Relaxed structures from a DFT study of CH3C(CH)CH3 adsorbed on W(110)

They can include metastable forms and reference structures, such as a clean host or a free molecule. Learned potentials proposed many of the starting structures, and made any amorphous part.

A slab (C4H7W64), relaxed in rev-vdW-DF2 with the first 32 atoms held:
75
Lattice="10.9878 0 0 -3.6626 10.3594 0 0 0 25" pbc="T T F"
W 0 0 6
W 2.747 0 6
W 5.494 0 6
W 8.241 0 6
W -0.916 2.59 6
W 1.831 2.59 6
W 4.578 2.59 6
W 7.325 2.59 6
W -1.831 5.18 6
W 0.916 5.18 6
W 3.663 5.18 6
W 6.41 5.18 6
W -2.747 7.769 6
W 0 7.769 6
W 2.747 7.769 6
W 5.494 7.769 6
W 0.916 1.295 8.243
W 3.663 1.295 8.243
W 6.41 1.295 8.243
W 9.156 1.295 8.243
W 0 3.885 8.243
W 2.747 3.885 8.243
W 5.494 3.885 8.243
W 8.241 3.885 8.243
W -0.916 6.475 8.243
W 1.831 6.475 8.243
W 4.578 6.475 8.243
W 7.325 6.475 8.243
W -1.831 9.064 8.243
W 0.916 9.064 8.243
W 3.663 9.064 8.243
W 6.41 9.064 8.243
W 2.747 0.001 10.491
W 8.232 0.006 10.502
W 10.982 0.004 10.488
W 1.831 2.591 10.483
W 4.582 2.578 10.495
W 7.321 2.585 10.492
W 10.061 2.601 10.501
W -1.817 5.196 10.46
W 0.921 5.175 10.49
W 3.665 5.177 10.488
W 6.423 5.169 10.498
W -2.748 7.77 10.487
W -0.001 7.767 10.495
W 2.751 7.768 10.489
W 5.492 7.768 10.484
W 1.825 10.333 10.463
W -0.919 6.46 12.638
W 7.33 6.474 12.643
W 0.93 9.075 12.647
W 9.213 1.248 12.695
W 0.927 1.298 12.653
W 3.651 1.298 12.651
W 6.402 1.291 12.701
W 0.018 3.884 12.659
W 2.739 3.883 12.665
W 5.444 3.921 12.69
W 8.251 3.868 12.731
W 1.836 6.477 12.659
W 4.579 6.468 12.662
W -1.827 9.059 12.656
W 3.658 9.065 12.66
W 6.41 9.052 12.652
C 6.761 2.861 14.151
H 5.884 3.477 14.612
H 8.801 1.068 14.762
C 7.992 3.156 14.893
C 8.798 1.989 15.419
H 7.357 5.144 15.548
H 9.834 2.264 15.658
C 7.96 4.295 15.904
H 8.974 4.663 16.117
H 8.323 1.57 16.33
H 7.522 3.939 16.857

A slab (C4H7W64), relaxed in rev-vdW-DF2 with the first 32 atoms held:
75
Lattice="10.9878 0 0 -3.6626 10.3594 0 0 0 25" pbc="T T F"
W 0 0 6
W 2.747 0 6
W 5.494 0 6
W 8.241 0 6
W -0.916 2.59 6
W 1.831 2.59 6
W 4.578 2.59 6
W 7.325 2.59 6
W -1.831 5.18 6
W 0.916 5.18 6
W 3.663 5.18 6
W 6.41 5.18 6
W -2.747 7.769 6
W 0 7.769 6
W 2.747 7.769 6
W 5.494 7.769 6
W 0.916 1.295 8.243
W 3.663 1.295 8.243
W 6.41 1.295 8.243
W 9.156 1.295 8.243
W 0 3.885 8.243
W 2.747 3.885 8.243
W 5.494 3.885 8.243
W 8.241 3.885 8.243
W -0.916 6.475 8.243
W 1.831 6.475 8.243
W 4.578 6.475 8.243
W 7.325 6.475 8.243
W -1.831 9.064 8.243
W 0.916 9.064 8.243
W 3.663 9.064 8.243
W 6.41 9.064 8.243
W 2.748 0.002 10.484
W 8.244 0.006 10.492
W 10.979 0.006 10.502
W -0.893 2.604 10.463
W 1.834 2.587 10.489
W 4.582 2.589 10.488
W 7.338 2.59 10.495
W -1.832 5.18 10.491
W 0.918 5.181 10.495
W 3.669 5.176 10.49
W 6.408 5.18 10.483
W -0.001 7.77 10.487
W 2.737 7.751 10.46
W 5.48 7.776 10.501
W 8.235 7.774 10.488
W 1.846 10.35 10.498
W -0.005 3.868 12.647
W 1.844 6.483 12.638
W 0.918 9.061 12.643
W 0.914 1.299 12.66
W 3.669 1.296 12.661
W 6.359 1.33 12.69
W 9.158 1.303 12.701
W 2.746 3.88 12.659
W 5.493 3.892 12.665
W 8.234 3.894 12.651
W -0.909 6.472 12.656
W 4.585 6.458 12.658
W 7.326 6.463 12.653
W 6.473 9.026 12.695
W -1.819 9.068 12.652
W 3.682 9.061 12.731
C 7.796 0.442 14.151
H 6.922 1.066 14.61
H 6.502 9.475 14.763
C 4.266 9.543 14.894
C 5.633 9.17 15.42
H 2.179 9.49 15.553
H 5.717 8.101 15.655
C 3.18 9.193 15.903
H 3.161 8.112 16.104
H 5.873 9.754 16.333
H 3.376 9.711 16.862

A slab (C4H7W64), relaxed in rev-vdW-DF2 with the first 32 atoms held:
75
Lattice="10.9878 0 0 -3.6626 10.3594 0 0 0 25" pbc="T T F"
W 0 0 6
W 2.747 0 6
W 5.494 0 6
W 8.241 0 6
W -0.916 2.59 6
W 1.831 2.59 6
W 4.578 2.59 6
W 7.325 2.59 6
W -1.831 5.18 6
W 0.916 5.18 6
W 3.663 5.18 6
W 6.41 5.18 6
W -2.747 7.769 6
W 0 7.769 6
W 2.747 7.769 6
W 5.494 7.769 6
W 0.916 1.295 8.243
W 3.663 1.295 8.243
W 6.41 1.295 8.243
W 9.156 1.295 8.243
W 0 3.885 8.243
W 2.747 3.885 8.243
W 5.494 3.885 8.243
W 8.241 3.885 8.243
W -0.916 6.475 8.243
W 1.831 6.475 8.243
W 4.578 6.475 8.243
W 7.325 6.475 8.243
W -1.831 9.064 8.243
W 0.916 9.064 8.243
W 3.663 9.064 8.243
W 6.41 9.064 8.243
W -0.001 0 10.491
W 2.749 0.002 10.495
W 8.239 0 10.482
W 1.83 2.591 10.487
W 4.568 2.571 10.46
W 7.311 2.596 10.501
W 10.067 2.594 10.488
W 0.916 5.181 10.484
W 3.677 5.171 10.498
W 6.412 5.185 10.492
W 9.148 5.186 10.502
W -2.724 7.784 10.463
W 0.003 7.767 10.489
W 2.751 7.768 10.488
W 5.506 7.77 10.495
W 1.838 10.356 10.49
W 3.675 1.304 12.638
W 2.748 3.881 12.643
W -1.836 9.048 12.647
W 0.922 1.292 12.656
W 6.416 1.279 12.658
W 9.158 1.284 12.653
W 8.304 3.847 12.695
W 0.012 3.889 12.652
W 5.513 3.882 12.731
W -0.917 6.479 12.66
W 1.837 6.476 12.661
W 4.528 6.51 12.69
W 7.327 6.484 12.701
W 0.915 9.059 12.659
W 3.661 9.072 12.665
W 6.402 9.074 12.651
C 5.965 5.622 14.151
H 5.092 6.245 14.611
H 8.332 4.292 14.76
C 6.096 4.364 14.894
C 7.463 3.991 15.42
H 4.01 4.315 15.551
H 7.547 2.922 15.66
C 5.008 4.015 15.902
H 4.987 2.934 16.103
H 7.705 4.579 16.329
H 5.205 4.532 16.862

A slab (C4H7W64), relaxed in rev-vdW-DF2 with the first 32 atoms held:
75
Lattice="10.9878 0 0 -3.6626 10.3594 0 0 0 25" pbc="T T F"
W 0 0 6
W 2.747 0 6
W 5.494 0 6
W 8.241 0 6
W -0.916 2.59 6
W 1.831 2.59 6
W 4.578 2.59 6
W 7.325 2.59 6
W -1.831 5.18 6
W 0.916 5.18 6
W 3.663 5.18 6
W 6.41 5.18 6
W -2.747 7.769 6
W 0 7.769 6
W 2.747 7.769 6
W 5.494 7.769 6
W 0.916 1.295 8.243
W 3.663 1.295 8.243
W 6.41 1.295 8.243
W 9.156 1.295 8.243
W 0 3.885 8.243
W 2.747 3.885 8.243
W 5.494 3.885 8.243
W 8.241 3.885 8.243
W -0.916 6.475 8.243
W 1.831 6.475 8.243
W 4.578 6.475 8.243
W 7.325 6.475 8.243
W -1.831 9.064 8.243
W 0.916 9.064 8.243
W 3.663 9.064 8.243
W 6.41 9.064 8.243
W 0 0 10.482
W 5.486 0 10.49
W 8.236 0.009 10.494
W -0.913 2.588 10.487
W 1.834 2.588 10.485
W 4.593 2.581 10.501
W 7.341 2.599 10.47
W -1.829 5.181 10.495
W 0.919 5.18 10.489
W 3.664 5.178 10.484
W 6.407 5.179 10.493
W -0.003 7.754 10.474
W 2.74 7.771 10.495
W 5.492 7.769 10.487
W 8.238 7.769 10.492
W -0.914 10.354 10.491
W 8.248 3.878 12.642
W -1.844 9.065 12.641
W 0.911 1.289 12.656
W 3.611 1.315 12.711
W 6.43 1.266 12.749
W 9.154 1.294 12.655
W 0.007 3.886 12.656
W 2.744 3.885 12.652
W 5.487 3.878 12.652
W -0.908 6.478 12.651
W 1.832 6.494 12.66
W 4.58 6.463 12.657
W 7.332 6.47 12.656
W 3.726 9.023 12.654
W 0.95 9.092 12.698
W 6.415 9.066 12.659
C 4.881 0.421 14.185
H 1.078 9.67 14.573
C 5.913 1.058 14.986
H 4.935 3.01 15.147
H 3.385 9.56 15.27
C 5.615 2.354 15.72
C 6.828 0.153 15.794
H 6.542 2.905 15.936
H 7.789 0.641 16.015
H 5.114 2.142 16.685
H 2.69 10.248 16.758

A slab (C4H7W64), relaxed in rev-vdW-DF2 with the first 32 atoms held:
75
Lattice="10.9878 0 0 -3.6626 10.3594 0 0 0 25" pbc="T T F"
W 0 0 6
W 2.747 0 6
W 5.494 0 6
W 8.241 0 6
W -0.916 2.59 6
W 1.831 2.59 6
W 4.578 2.59 6
W 7.325 2.59 6
W -1.831 5.18 6
W 0.916 5.18 6
W 3.663 5.18 6
W 6.41 5.18 6
W -2.747 7.769 6
W 0 7.769 6
W 2.747 7.769 6
W 5.494 7.769 6
W 0.916 1.295 8.243
W 3.663 1.295 8.243
W 6.41 1.295 8.243
W 9.156 1.295 8.243
W 0 3.885 8.243
W 2.747 3.885 8.243
W 5.494 3.885 8.243
W 8.241 3.885 8.243
W -0.916 6.475 8.243
W 1.831 6.475 8.243
W 4.578 6.475 8.243
W 7.325 6.475 8.243
W -1.831 9.064 8.243
W 0.916 9.064 8.243
W 3.663 9.064 8.243
W 6.41 9.064 8.243
W -0.001 0.004 10.484
W 5.488 0.01 10.499
W 8.236 0.007 10.498
W -0.911 2.59 10.486
W 1.837 2.587 10.493
W 4.592 2.589 10.496
W 7.345 2.6 10.462
W -1.826 5.183 10.493
W 0.919 5.178 10.488
W 3.659 5.179 10.486
W 6.409 5.18 10.493
W 0 7.756 10.468
W 2.742 7.771 10.493
W 5.492 7.772 10.491
W 8.237 7.767 10.491
W -0.916 10.349 10.483
W 5.489 3.878 12.649
W 8.237 3.862 12.643
W -0.905 6.484 12.646
W -1.836 9.07 12.637
W 0.91 1.3 12.662
W 3.601 1.331 12.724
W 6.429 1.282 12.705
W 9.157 1.286 12.664
W -0.004 3.887 12.658
W 2.731 3.904 12.662
W 1.841 6.483 12.663
W 4.58 6.476 12.659
W 7.331 6.467 12.659
W 3.719 9.03 12.666
W 0.927 9.076 12.68
W 6.415 9.061 12.663
C 5.042 0.448 14.168
H 1.391 9.687 14.528
C 4.164 1.212 15.031
H 5.428 2.999 15.075
H -0.794 9.876 15.483
C 4.649 2.494 15.678
C 3.198 0.467 15.93
H 3.826 3.201 15.858
H 2.305 1.073 16.144
H 5.111 2.26 16.658
H 3.685 0.246 16.9
